Relaxed surfaces of Sr5Al2F16 (Ccce)

Miller indices refer to the conventional cell with roughly a = 7.4 Å, b = 12.5 Å, c = 14.1 Å. A slab's termination, or an adsorbate's site, needn't be the most stable one. Unless it was free, the lattice is the bulk crystal's, which may come from another functional.

A (110) slab (8 Al, 64 F and 20 Sr atoms), relaxed in r2SCAN+rVV10:
92
Lattice="7.2442 0 0 0 14.0072 0 0 0 28.041" pbc="T T F"
F 6.285 8.716 7.981
F 2.861 3.071 8.054
F 0.447 5.378 8.055
F 3.62 0.513 8.354
F 1.132 0.974 8.516
F 5.209 12.409 8.57
F 1.53 10.14 8.946
F 3.639 7.522 8.978
Al 2.614 1.753 9.188
Sr 6.235 6.76 9.163
F 3.899 10.031 9.161
Sr 6.103 0.499 9.305
Sr 2.345 5.127 9.295
Sr 2.849 12.411 9.272
Sr 6.345 10.494 9.416
Al 2.63 8.863 9.49
F 1.311 7.696 9.623
F 4.24 2.211 10.002
F 0.398 12.624 10.126
F 1.601 2.905 10.154
F 4.625 5.43 10.513
F 2.443 0.587 10.653
F 0.579 5.532 10.962
F 6.282 8.472 10.999
F 2.641 9.064 11.22
F 4.801 13.422 11.153
F 5.079 10.877 11.466
F 6.701 1.352 11.598
F 2.756 11.986 11.628
F 3.065 4.057 11.985
F 3.212 6.639 12.182
Sr 0.702 3.488 12.34
Al 4.353 5.26 12.293
Sr 4.282 1.726 12.357
F 5.515 3.911 12.38
Sr 0.867 7.496 12.392
Al 4.381 12.207 12.43
Sr 0.927 13.535 12.436
F 5.683 6.416 12.768
Sr 4.552 8.736 12.772
F 5.996 12.449 13.217
F 2.026 1.621 13.367
F 3.643 13.524 13.408
F 3.908 10.981 13.63
F 0.974 5.543 13.909
F 6.701 8.897 13.948
F 3.999 5.11 14.093
F 2.482 8.464 14.132
F 6.792 3.027 14.411
F 7.057 0.483 14.633
F 1.43 12.386 14.674
F 4.704 1.558 14.824
Sr 6.148 5.272 15.269
F 5.017 7.592 15.273
Sr 2.529 0.472 15.604
Al 6.319 1.8 15.611
Sr 2.589 6.511 15.649
Al 6.347 8.747 15.748
F 5.185 10.096 15.661
Sr 2.754 10.519 15.701
Sr 6.418 12.281 15.684
F 0.244 7.368 15.859
F 0.391 9.951 16.055
F 0.7 2.021 16.413
F 3.999 12.655 16.443
F 5.621 3.13 16.575
F 0.814 4.943 16.821
F 5.899 0.585 16.888
F 4.418 5.535 17.042
F 2.877 8.476 17.079
F 1.013 13.42 17.388
F 6.075 8.577 17.528
F 3.058 1.383 17.915
F 1.855 11.102 17.887
F 6.46 11.796 18.039
F 2.144 6.311 18.418
Sr 4.355 3.513 18.625
Al 0.826 5.144 18.551
Sr 1.111 8.88 18.746
Sr 4.597 13.508 18.736
Sr 0.607 1.596 18.769
F 6.801 3.976 18.88
Sr 4.465 7.248 18.878
Al 0.842 12.254 18.853
F 1.926 3.867 19.095
F 7.061 6.486 19.063
F 5.491 1.598 19.471
F 2.323 13.034 19.525
F 7.08 13.494 19.687
F 3.009 8.629 19.986
F 0.595 10.937 19.987
F 4.415 5.291 20.06

A (111) slab (8 Al, 64 F and 20 Sr atoms), relaxed in r2SCAN+rVV10 with the first 38 atoms held:
92
Lattice="7.2442 0 0 3.4558 15.3862 0 0 0 28.6399" pbc="T T F"
F 6.766 1.633 12.021
F 6.302 10.351 11.98
Al 4.403 6.698 12.119
Sr 9.753 14.498 12.168
F 9.609 10.569 12.377
F 3.145 7.926 12.514
F 5.661 7.803 12.786
F 4.632 2.616 12.947
Sr 2.675 1.09 13.067
Sr 8.025 8.783 13.067
F 7.407 14.356 13.078
F 6.873 3.936 13.17
F 4.979 12.347 13.496
Al 6.297 2.312 13.623
Sr 4.403 9.899 13.574
F 8.196 6.391 13.677
F 4.259 5.949 13.774
F 5.828 0.659 14.164
F 0.718 2.004 14.296
F 9.982 13.383 14.344
F 4.872 14.728 14.476
F 6.441 9.437 14.866
F 2.504 8.996 14.963
Al 4.403 13.074 15.017
F 5.721 3.039 15.144
Sr 6.297 5.487 15.066
F 3.827 11.45 15.47
F 3.293 1.03 15.562
Sr 2.675 6.603 15.573
Sr 8.025 14.296 15.573
F 6.068 12.77 15.692
F 5.039 7.583 15.854
F 7.555 7.46 16.126
F 1.091 4.818 16.263
Sr 0.947 0.889 16.472
Al 6.297 8.688 16.521
F 3.934 13.753 16.619
F 4.398 5.035 16.659
F 8.011 15.104 7.63
Sr 8.167 12.829 8.457
F 2.879 1.419 8.858
F 5.416 1.893 8.944
F 2.867 11.73 8.968
Al 4.36 0.48 9.23
F 6.347 11.552 9.18
F 6.849 14.388 9.686
F 9.402 14.955 9.72
Sr 0.651 1.561 9.848
F 6.974 3.755 9.982
Sr 6.188 9.182 9.97
F 8.575 10.062 10.082
F 4.659 7.38 10.472
F 4.024 10.079 10.576
Sr 4.586 3.493 10.715
Al 2.621 11.133 10.661
F 7.684 7.557 10.946
F 8.519 12.475 10.903
F 4.245 0.961 10.978
F 3.677 12.508 11.244
F 2.155 2.873 11.31
F 3.211 5.492 11.435
Sr 6.081 12.81 11.404
Sr 8.068 5.258 11.507
F 4.799 15.136 11.472
F 5.638 5.466 11.696
F 5.061 9.92 16.944
Sr 2.631 10.128 17.133
F 5.901 0.251 17.168
Sr 4.619 2.576 17.236
F 7.489 9.895 17.205
F 8.545 12.513 17.329
F 7.023 2.878 17.396
F 2.181 2.911 17.737
F 3.016 7.829 17.694
F 6.455 14.425 17.662
Sr 6.114 11.893 17.925
Al 8.079 4.253 17.979
F 6.676 5.307 18.064
F 6.041 8.007 18.168
F 2.125 5.324 18.558
Sr 4.512 6.204 18.67
F 3.726 11.631 18.658
Sr 10.049 13.825 18.792
F 1.298 0.431 18.92
F 3.851 0.999 18.954
Al 6.34 14.906 19.41
F 4.353 3.834 19.46
F 7.833 3.656 19.671
F 5.284 13.494 19.696
F 7.821 13.967 19.782
Sr 2.533 2.558 20.183
F 2.689 0.282 21.01

A (001) slab (4 Al, 32 F and 10 Sr atoms), relaxed in r2SCAN+rVV10 with the first 20 atoms held:
46
Lattice="7.2442 0 0 -3.4558 6.3667 0 0 0 29.4072" pbc="T T F"
F 3.31 3.598 12.131
Sr -0.781 4.775 12.069
F 2.372 5.952 12.131
F 3.293 0.704 13.047
F 5.846 2.479 13.047
Sr 0.947 1.592 13.295
F 1.176 4.035 13.41
Al 2.841 4.775 13.412
F -2.738 5.515 13.41
F 3.417 3.691 14.704
F 2.266 5.859 14.704
Sr 4.569 1.592 15.098
F -0.28 1.581 15.491
F 2.174 1.603 15.491
Al 0.947 1.592 16.783
F 0.804 3.408 16.785
F -2.365 6.142 16.785
Sr 2.841 4.775 16.9
F 4.398 0.046 17.148
F 4.74 3.137 17.148
F 3.934 4.437 7.863
Sr -1.086 4.755 8.311
F 1.494 0.571 8.383
F 0.597 3.039 8.598
F 6.503 0.953 9.625
Al 0.956 1.633 9.685
F 2.66 2.255 9.859
Sr 2.788 4.704 9.868
F 0.48 5.648 10.061
F -2.068 3.846 10.257
F 1.336 0.347 10.958
Sr 4.607 1.571 11.136
F 0.479 2.726 11.081
F 2.21 1.84 18.047
F -0.278 1.345 18.081
Sr -0.818 4.802 18.213
Sr 4.634 1.539 19.066
F 1.557 4.679 19.132
F 4.095 4.988 19.253
F 2.805 0.148 19.944
F -0.913 3.085 19.915
Sr 1.021 1.739 20.249
F 3.193 3.013 20.386
Al 2.749 4.754 20.403
F 6.315 0.142 20.692
F 1.802 4.414 21.766

A (012) slab (16 Al, 128 F and 40 Sr atoms), relaxed in r2SCAN+rVV10:
184
Lattice="7.4086 0 0 0 28.5709 0 0 0 27.7173" pbc="T T F"
F 5.726 4.568 7.88
F 5.386 18.853 7.88
F 1.801 5.994 8.017
F 1.904 20.279 8.017
F 1.428 13.285 8.132
F 2.276 27.57 8.132
F 4.311 1.915 8.505
F 1.612 3.172 8.543
F 6.029 13.838 8.531
F 6.802 16.201 8.505
F 2.092 17.458 8.543
F 5.084 28.123 8.531
F 4.429 7.011 8.804
F 6.486 9.677 8.8
F 6.684 21.297 8.804
F 4.626 23.962 8.8
Sr 3.654 4.553 8.866
Sr 0.05 18.838 8.866
F 4.043 9.369 9.075
F 7.07 23.654 9.075
F 6.938 7.318 9.237
F 4.175 21.604 9.237
Sr 2.122 1.015 9.29
Al 5.568 1.016 9.329
Sr 2.004 7.962 9.255
Al 5.465 8.329 9.286
Sr 7.371 11.96 9.276
Sr 1.583 15.301 9.29
Al 5.545 15.302 9.329
Sr 1.7 22.248 9.255
Al 5.648 22.615 9.286
Sr 3.742 26.245 9.276
Sr 0.043 4.8 9.358
Sr 3.661 19.086 9.358
F 7.154 0.261 9.636
F 3.959 14.547 9.636
F 6.296 2.526 9.856
F 4.817 16.811 9.856
F 1.198 10.169 10.531
F 2.506 24.455 10.531
F 2.298 5.975 10.565
F 1.406 20.26 10.565
F 4.744 0.725 10.837
F 6.369 15.011 10.837
F 3.073 3.027 10.866
F 5.249 4.984 10.904
F 1.275 13.262 10.894
F 0.631 17.312 10.866
F 5.864 19.27 10.904
F 2.429 27.547 10.894
F 5.346 8.264 11.021
F 5.767 22.549 11.021
F 5.847 12.213 11.218
F 5.265 26.499 11.218
F 2.678 8.478 11.631
F 1.026 22.764 11.631
F 1.433 1.254 11.708
F 0.585 3.628 11.665
F 2.272 15.539 11.708
F 3.119 17.914 11.665
Sr 3.599 13.371 11.831
Sr 0.106 27.657 11.831
F 3.216 10.939 12.075
F 0.488 25.225 12.075
Al 1.752 9.878 12.217
Al 1.952 24.164 12.217
Al 2.061 2.833 12.337
Sr 5.646 2.966 12.284
Al 1.644 17.118 12.337
Sr 5.467 17.252 12.284
Sr 3.843 6.441 12.376
Sr 7.27 20.727 12.376
Sr 5.6 10.139 12.526
Sr 5.512 24.424 12.526
F 0.3 8.842 12.551
F 3.405 23.127 12.551
F 0.775 11.291 12.843
Sr 7.265 13.791 12.831
F 2.929 25.577 12.843
Sr 3.848 28.077 12.831
F 2.618 4.39 13.01
F 1.086 18.676 13.01
F 3.524 1.938 13.057
F 0.181 16.224 13.057
F 6.172 0.625 13.168
F 4.941 14.911 13.168
F 4.993 4.876 13.79
F 5.133 12.191 13.787
F 6.12 19.161 13.79
F 5.98 26.477 13.787
F 1.289 2.542 13.927
F 5.167 8.143 13.864
F 2.276 9.513 13.93
F 2.242 13.56 13.854
F 2.415 16.828 13.927
F 5.946 22.429 13.864
F 1.429 23.798 13.93
F 1.462 27.846 13.854
F 2.467 6.793 14.549
F 1.237 21.078 14.549
F 6.322 3.028 14.708
F 7.228 5.48 14.66
F 4.79 17.313 14.708
F 3.885 19.765 14.66
Sr 0.143 7.913 14.886
F 6.633 10.413 14.875
Sr 3.561 22.198 14.886
F 4.48 24.698 14.875
Sr 1.808 11.565 15.191
F 7.109 12.862 15.166
Sr 1.896 25.851 15.191
F 4.004 27.147 15.166
Sr 0.139 0.977 15.341
Sr 3.565 15.263 15.341
Sr 1.941 4.452 15.433
Al 5.765 4.586 15.38
Sr 1.763 18.738 15.433
Al 5.348 18.871 15.38
Al 5.656 11.825 15.5
Al 5.456 26.111 15.5
F 4.193 10.765 15.642
F 6.92 25.05 15.642
Sr 3.81 8.333 15.886
Sr 7.303 22.618 15.886
F 5.137 6.165 16.009
F 5.976 20.45 16.009
F 4.289 3.79 16.052
F 4.73 13.225 16.086
F 6.824 18.076 16.052
F 6.383 27.511 16.086
F 1.561 9.49 16.499
F 2.143 23.776 16.499
F 2.062 13.44 16.697
F 1.642 27.726 16.697
F 1.545 2.434 16.814
F 6.133 8.442 16.824
F 2.16 16.72 16.814
F 4.979 22.727 16.824
F 6.777 4.391 16.851
F 1.039 6.693 16.881
F 4.336 18.677 16.851
F 2.665 20.978 16.881
F 6.003 1.443 17.153
F 6.21 11.535 17.186
F 5.11 15.729 17.153
F 4.902 25.82 17.186
F 2.591 4.893 17.862
F 1.113 19.178 17.862
F 3.45 7.157 18.082
F 0.254 21.442 18.082
Sr 3.747 2.618 18.36
Al 1.864 6.402 18.389
Sr 5.826 6.403 18.427
Sr 0.038 9.744 18.441
Al 1.943 13.375 18.431
Sr 7.365 16.904 18.36
Al 1.84 20.687 18.389
Sr 5.287 20.689 18.427
Sr 3.666 24.03 18.441
Al 1.761 27.66 18.431
F 3.234 0.1 18.48
Sr 5.404 13.741 18.463
F 0.471 14.386 18.48
Sr 5.709 28.027 18.463
F 3.366 12.335 18.642
F 0.338 26.62 18.642
F 0.725 0.407 18.913
Sr 7.358 2.866 18.851
F 0.922 12.027 18.917
F 2.98 14.693 18.913
Sr 3.755 17.151 18.851
F 2.782 26.312 18.917
F 5.317 4.246 19.175
F 0.607 5.503 19.212
F 1.38 7.866 19.186
F 5.796 18.532 19.175
F 3.098 19.788 19.212
F 2.325 22.151 19.186
F 5.98 8.419 19.586
F 5.133 22.705 19.586
F 5.505 1.425 19.7
F 5.608 15.71 19.7
F 2.022 2.85 19.837
F 1.682 17.136 19.837

A (012) slab (16 Al, 128 F and 40 Sr atoms), relaxed in r2SCAN+rVV10 with the first 76 atoms held:
184
Lattice="7.4086 0 0 0 28.5709 0 0 0 27.9502" pbc="T T F"
F 6.194 2.988 11.781
F 4.919 17.273 11.781
F 7.044 5.454 11.878
F 6.328 10.238 11.882
F 4.069 19.739 11.878
F 4.785 24.524 11.882
Sr 0 7.907 12.036
F 7.044 12.658 11.988
Sr 3.704 22.192 12.036
F 4.069 26.944 11.988
Sr 0 0.996 12.449
Al 5.556 4.535 12.392
Sr 1.852 11.685 12.404
Sr 3.704 15.282 12.449
Al 5.556 18.821 12.392
Sr 1.852 25.971 12.404
Sr 1.852 4.593 12.494
Al 5.556 11.742 12.506
Sr 1.852 18.878 12.494
Al 5.556 26.028 12.506
F 4.069 3.62 12.91
Sr 3.704 8.371 12.862
F 7.044 17.905 12.91
Sr 0 22.657 12.862
F 4.785 6.039 13.016
F 4.069 10.824 13.02
F 6.328 20.325 13.016
F 7.044 25.11 13.02
F 4.919 13.29 13.117
F 6.194 27.575 13.117
F 1.416 9.411 13.399
F 2.289 23.697 13.399
F 2.489 13.676 13.804
F 1.215 27.962 13.804
F 1.416 2.562 13.921
F 1.08 6.564 13.949
F 2.289 16.847 13.921
F 2.624 20.85 13.949
F 6.328 4.288 14.001
F 5.993 8.29 14.03
F 4.785 18.573 14.001
F 5.12 22.576 14.03
F 6.194 11.461 14.146
F 4.919 25.747 14.146
F 5.993 1.441 14.551
F 5.12 15.726 14.551
F 1.215 11.847 14.833
F 2.489 26.133 14.833
F 3.34 0.028 14.93
F 2.624 4.812 14.934
F 0.364 14.313 14.93
F 1.08 19.098 14.934
F 3.34 7.232 15.04
F 0.364 21.518 15.04
Sr 3.704 2.481 15.088
Sr 0 16.766 15.088
Al 1.852 13.395 15.444
Al 1.852 27.68 15.444
Sr 5.556 6.259 15.456
Sr 0 9.856 15.501
Sr 5.556 13.452 15.546
Sr 5.556 20.545 15.456
Sr 3.704 24.141 15.501
Sr 5.556 27.738 15.546
Al 1.852 6.317 15.558
Al 1.852 20.602 15.558
Sr 0 2.945 15.914
Sr 3.704 17.231 15.914
F 3.34 12.479 15.962
F 0.364 26.765 15.962
F 1.08 0.614 16.068
F 0.364 5.398 16.072
F 2.624 14.899 16.068
F 3.34 19.684 16.072
F 1.215 7.864 16.17
F 2.489 22.149 16.17
F 2.543 3.564 7.873
F 0.705 10.173 7.933
F 1.161 17.85 7.873
F 2.999 24.458 7.933
F 1.552 13.552 8.094
F 2.152 27.837 8.094
F 5.862 12.547 8.513
F 5.251 26.833 8.513
F 2.68 8.463 8.594
F 1.024 22.748 8.594
F 0.652 1.653 8.799
F 3.258 10.915 8.795
F 3.052 15.938 8.799
F 0.446 25.201 8.795
Sr 3.633 13.38 8.992
Sr 0.071 27.665 8.992
F 0.245 4.049 9.131
F 3.459 18.334 9.131
Al 1.745 3.02 9.316
Al 1.832 9.902 9.254
Sr 5.951 10.322 9.344
Al 1.959 17.305 9.316
Al 1.873 24.187 9.254
Sr 5.161 24.607 9.344
Sr 5.692 2.799 9.423
Sr 5.421 17.085 9.423
F 3.303 1.978 9.634
Sr 3.523 6.535 9.587
F 0.402 16.264 9.634
Sr 0.182 20.821 9.587
Sr 0.091 13.789 9.805
Sr 3.613 28.075 9.805
F 0.453 8.798 9.905
F 3.251 23.084 9.905
F 0.95 11.332 10.085
F 2.754 25.618 10.085
F 2.481 4.498 10.17
F 1.223 18.784 10.17
F 5.883 0.598 10.271
F 5.23 14.884 10.271
F 4.95 4.835 10.696
F 5.102 8.001 10.716
F 6.162 19.12 10.696
F 6.011 22.286 10.716
F 2.61 9.649 10.911
F 4.793 11.98 10.9
F 1.095 23.934 10.911
F 6.32 26.266 10.9
F 2.327 13.713 11.031
F 1.377 27.998 11.031
F 1.295 2.579 11.058
F 2.409 16.865 11.058
F 2.286 6.871 11.568
F 1.418 21.157 11.568
F 5.122 3.98 16.382
F 5.991 18.266 16.382
F 6.114 8.273 16.892
F 6.031 11.425 16.92
F 4.999 22.558 16.892
F 5.081 25.71 16.92
F 4.799 1.203 17.039
F 1.088 13.157 17.05
F 6.314 15.489 17.039
F 2.616 27.443 17.05
F 2.306 2.851 17.234
F 1.398 17.137 17.234
F 2.458 6.017 17.254
F 1.246 20.303 17.254
F 1.525 10.254 17.679
F 2.179 24.539 17.679
F 4.927 6.354 17.78
F 6.186 20.639 17.78
F 4.654 13.805 17.865
F 6.458 28.09 17.865
F 6.956 2.054 18.046
F 4.157 16.339 18.046
Sr 3.795 11.348 18.145
Sr 7.318 25.633 18.145
F 4.106 8.874 18.317
F 7.007 23.159 18.317
Sr 3.886 4.317 18.363
Sr 7.227 18.602 18.363
Sr 1.717 8.053 18.527
Sr 1.987 22.338 18.527
Sr 1.457 0.53 18.606
Al 5.663 7.832 18.634
Sr 2.247 14.815 18.606
Al 5.45 22.117 18.634
Al 5.577 0.95 18.697
Al 5.536 15.236 18.697
F 7.163 6.803 18.819
F 3.949 21.089 18.819
Sr 7.337 11.758 18.958
Sr 3.776 26.043 18.958
F 6.756 9.199 19.151
F 6.963 14.222 19.156
F 4.356 23.484 19.151
F 4.15 28.508 19.156
F 4.728 2.389 19.356
F 2.158 12.59 19.437
F 6.385 16.674 19.356
F 1.546 26.875 19.437
F 5.256 11.586 19.857
F 5.857 25.871 19.857
F 6.704 0.679 20.017
F 4.409 14.964 20.017
F 4.866 7.288 20.077
F 6.247 21.573 20.077

A (111) slab (12 Al, 96 F and 30 Sr atoms), relaxed in r2SCAN+rVV10 with the first 60 atoms held:
138
Lattice="7.2442 0 0 3.4558 15.3862 0 0 0 34.436" pbc="T T F"
F 4.979 12.347 13.496
Al 6.297 2.312 13.623
Sr 4.403 9.899 13.574
F 8.196 6.391 13.677
F 4.259 5.949 13.774
F 5.828 0.659 14.164
F 0.718 2.004 14.296
F 9.982 13.383 14.344
F 4.872 14.728 14.476
F 6.441 9.437 14.866
F 2.504 8.996 14.963
Al 4.403 13.074 15.017
F 5.721 3.039 15.144
Sr 6.297 5.487 15.066
F 3.827 11.45 15.47
F 3.293 1.03 15.562
Sr 2.675 6.603 15.573
Sr 8.025 14.296 15.573
F 6.068 12.77 15.692
F 5.039 7.583 15.854
F 7.555 7.46 16.126
F 1.091 4.818 16.263
Sr 0.947 0.889 16.472
Al 6.297 8.688 16.521
F 3.934 13.753 16.619
F 4.398 5.035 16.659
F 5.07 9.868 17.045
F 7.524 9.859 17.065
F 5.846 0.296 17.178
Sr 4.569 2.529 17.218
Sr 2.675 10.222 17.218
F 8.643 12.456 17.258
F 2.174 2.883 17.391
F 6.964 2.893 17.371
F 2.846 7.717 17.777
F 6.766 14.385 17.817
Al 0.947 4.064 17.915
Sr 6.297 11.863 17.964
F 6.154 7.934 18.173
F 6.933 5.292 18.31
F 2.205 5.168 18.582
F 4.632 15.368 18.744
Sr 4.569 6.148 18.863
F 3.952 11.721 18.874
Sr 9.919 13.842 18.863
F 3.417 1.302 18.966
F 8.767 9.712 19.292
Sr 8.191 7.264 19.37
Al 6.297 15.064 19.419
F 4.74 3.756 19.473
F 0.804 3.314 19.57
F 5.828 13.41 19.96
F 6.526 10.748 20.14
F 7.962 14.755 20.092
F 8.66 12.093 20.272
F 2.985 6.803 20.662
F 6.292 6.361 20.759
Al 8.191 10.439 20.813
F 2.266 0.405 20.94
Sr 2.841 2.853 20.862
F 8.012 15.1 7.623
Sr 8.236 12.834 8.488
F 2.898 1.425 8.875
F 5.438 1.861 8.973
F 2.761 11.452 9.076
Al 4.359 0.463 9.23
F 6.452 11.484 9.218
F 6.833 14.369 9.664
F 9.391 14.898 9.699
Sr 0.672 1.552 9.877
F 6.995 3.743 9.995
Sr 6.206 9.214 10.162
F 4.614 7.433 10.429
F 8.622 9.915 10.534
Sr 4.625 3.475 10.738
Al 2.598 11.154 10.85
F 7.667 7.494 10.95
F 4.061 10.14 10.949
F 8.499 12.484 10.911
F 4.256 0.911 10.994
F 3.667 12.601 11.156
F 2.182 2.858 11.331
F 3.242 5.49 11.381
Sr 6.074 12.828 11.443
Sr 8.102 5.236 11.523
F 4.782 15.153 11.497
F 5.661 5.506 11.674
F 6.708 1.628 12
Al 4.407 6.723 12.054
F 6.455 10.469 12.175
Sr 9.678 14.468 12.159
F 3.128 7.872 12.549
F 9.584 10.878 12.625
F 5.64 7.873 12.736
F 4.629 2.654 12.984
Sr 8.112 8.82 13.042
Sr 2.704 1.079 13.08
F 7.385 14.283 13.071
F 6.905 3.912 13.16
F 7.583 8.839 21.276
Sr 6.376 3.932 21.394
Sr 4.54 11.673 21.356
F 3.315 13.855 21.365
F 2.615 10.097 21.452
F 1.604 4.879 21.7
F 4.904 1.874 21.811
F 4.116 4.88 21.887
F 0.789 2.283 22.261
Sr 8.266 13.67 22.277
Al 2.837 6.029 22.382
F 7.78 11.123 22.436
F 8.828 7.246 22.762
Sr 6.387 7.516 22.913
F 5.918 12.985 22.939
Sr 4.626 15.31 22.993
F 4.002 7.261 23.055
F 5.062 9.894 23.105
F 3.577 0.151 23.28
F 2.988 11.84 23.442
F 5.99 0.268 23.525
F 3.183 2.612 23.487
F 6.821 5.258 23.486
Al 4.646 1.598 23.586
Sr 2.619 9.277 23.698
F 5.867 2.837 23.902
F 2.63 5.319 24.007
Sr 1.038 3.538 24.274
F 7.493 9.008 24.441
Sr 6.572 11.2 24.559
F 8.553 13.24 24.737
F 3.867 13.769 24.772
F 0.792 1.268 25.218
Al 2.885 12.289 25.206
F 4.483 1.299 25.36
F 9.05 10.891 25.463
F 4.346 11.327 25.561
Sr 9.708 15.304 25.948
F 9.932 13.037 26.813

A (110) slab (12 Al, 96 F and 30 Sr atoms), relaxed in r2SCAN+rVV10:
138
Lattice="7.2442 0 0 0 14.0072 0 0 0 34.4077" pbc="T T F"
F 2.86 3.106 8.047
F 6.235 8.691 8.019
F 0.201 5.269 8.142
F 3.576 0.545 8.341
F 5.196 12.432 8.534
F 1.094 1.112 8.56
F 3.621 7.523 8.832
F 1.52 10.154 8.942
Al 2.623 1.805 9.209
Sr 2.248 5.183 9.159
F 3.884 10.026 9.158
Sr 2.847 12.433 9.249
Sr 6.09 0.53 9.3
Sr 6.14 6.776 9.274
F 1.289 7.674 9.443
Al 2.612 8.838 9.408
Sr 6.338 10.519 9.39
F 4.268 2.221 9.992
F 0.396 12.66 10.088
F 1.728 3.002 10.233
F 2.437 0.62 10.649
F 4.338 5.592 10.628
F 0.684 5.588 10.997
F 6.355 8.556 11.005
F 4.767 13.44 11.105
F 2.67 8.877 11.152
F 5.069 10.908 11.446
F 6.715 1.364 11.602
F 2.732 11.973 11.582
F 5.581 3.955 12.179
F 3.115 4.044 12.293
Sr 4.306 1.783 12.366
Sr 0.726 3.535 12.397
Al 4.409 5.273 12.42
Al 4.351 12.241 12.39
Sr 0.949 13.571 12.425
Sr 0.87 7.499 12.457
F 5.727 6.494 12.634
F 3.216 6.611 12.67
Sr 4.56 8.786 12.754
F 5.962 12.521 13.182
F 3.581 13.552 13.342
F 2.037 1.645 13.388
F 3.873 11.037 13.601
F 6.711 8.941 13.888
F 0.939 5.553 14.019
F 4.38 5.032 14.24
F 2.49 8.606 14.164
F 6.724 3.066 14.426
F 7.135 0.501 14.651
F 1.431 12.414 14.695
F 4.766 1.404 14.808
F 5.105 7.566 15.256
Sr 2.757 6.535 15.507
F 5.136 10.101 15.526
Sr 2.566 0.487 15.591
Al 6.34 1.792 15.617
Sr 6.364 12.318 15.623
Sr 6.347 5.274 15.689
Al 6.361 8.812 15.672
Sr 2.728 10.536 15.701
F 0.338 7.526 15.871
F 0.329 10.089 15.953
F 0.725 2.094 16.392
F 5.485 3.061 16.534
F 4.008 12.644 16.471
F 6.008 0.576 16.93
F 1.248 5.268 16.97
F 4.382 5.62 17.225
F 2.862 8.387 17.182
F 5.996 8.739 17.437
F 1.236 13.431 17.478
F 3.236 1.363 17.936
F 1.759 10.946 17.874
F 6.52 11.913 18.016
F 6.915 3.918 18.455
F 6.906 6.481 18.536
Sr 4.516 3.471 18.707
Al 0.883 5.195 18.736
Sr 0.897 8.734 18.718
Sr 0.881 1.69 18.785
Al 0.904 12.215 18.791
Sr 4.679 13.52 18.817
F 2.108 3.906 18.882
Sr 4.487 7.472 18.901
F 2.139 6.441 19.152
F 2.478 12.603 19.6
F 5.813 1.593 19.713
F 0.109 13.506 19.757
F 0.52 10.941 19.981
F 4.755 5.401 20.243
F 2.864 8.976 20.168
F 6.306 8.454 20.389
F 0.533 5.066 20.52
F 3.371 2.97 20.807
F 5.207 12.362 21.02
F 3.663 0.455 21.066
F 1.282 1.486 21.225
Sr 2.685 5.222 21.653
F 4.028 7.396 21.738
F 1.517 7.513 21.773
Sr 6.295 0.437 21.982
Al 2.893 1.766 22.018
Sr 6.374 6.508 21.95
Al 2.835 8.734 21.988
Sr 6.518 10.472 22.011
Sr 2.938 12.224 22.042
F 4.129 9.963 22.115
F 1.663 10.052 22.229
F 4.512 2.034 22.826
F 0.529 12.643 22.805
F 2.175 3.099 22.962
F 2.477 0.567 23.303
F 4.574 5.13 23.255
F 0.889 5.451 23.403
F 6.56 8.419 23.411
F 2.906 8.415 23.78
F 4.807 13.387 23.759
F 5.517 11.005 24.175
F 6.848 1.347 24.32
F 2.976 11.787 24.416
Sr 0.907 3.489 25.018
Al 4.632 5.169 25
F 5.955 6.333 24.965
Sr 1.104 7.231 25.134
Sr 1.154 13.477 25.107
Sr 4.398 1.574 25.159
Sr 4.997 8.824 25.249
Al 4.621 12.202 25.199
F 3.361 3.982 25.25
F 5.724 3.853 25.465
F 3.623 6.484 25.576
F 6.15 12.896 25.847
F 2.048 1.575 25.874
F 3.669 13.462 26.066
F 7.043 8.738 26.266
F 1.009 5.316 26.389
F 4.384 10.901 26.361
